Relaxed structures from a DFT study of gaseous SnCl2(NH2)2; name: diamidodichlorotin

They can include metastable forms and fragments. An ion may have rearranged or come apart. Learned potentials proposed many of the starting structures.

The neutral form of SnCl2(NH2)2 (2 Cl, 4 H, 2 N and 1 Sn atoms, singlet), relaxed in ωB97X-D3(BJ):
9
pbc="F F F"
Sn -0.055 0.46 -0.009
Cl 0.364 1.878 -1.782
Cl -0.809 1.785 1.724
N 1.525 -0.488 0.737
H 2.117 0.093 1.315
H 2.094 -0.968 0.051
N -1.361 -0.862 -0.716
H -1.801 -1.439 -0.01
H -2.074 -0.459 -1.309

The cation of SnCl2(NH2)2 (2 Cl, 4 H, 2 N and 1 Sn atoms, charge +1, doublet), relaxed in ωB97X-D3(BJ):
9
pbc="F F F"
Sn 0.177 -0.699 -0.268
Cl -1.514 -1.732 -1.335
Cl 1.397 -1.953 1.148
N 0.999 0.872 -1.092
H 0.739 1.058 -2.053
H 2.001 0.963 -0.973
N -1.054 0.315 1.26
H -1.673 -0.157 1.925
H -1.07 1.331 1.387

The anion of SnCl2(NH2)2 (2 Cl, 4 H, 2 N and 1 Sn atoms, charge -1, doublet), relaxed in ωB97X-D3(BJ):
9
pbc="F F F"
Sn 0.101 -0.654 -0.049
Cl -1.712 -1.009 -1.811
Cl 1.97 -0.696 1.686
N 1.046 0.777 -1.171
H 0.854 0.637 -2.157
H 2.049 0.733 -1.026
N -1.204 0.25 1.247
H -0.953 0.033 2.205
H -2.15 -0.07 1.076
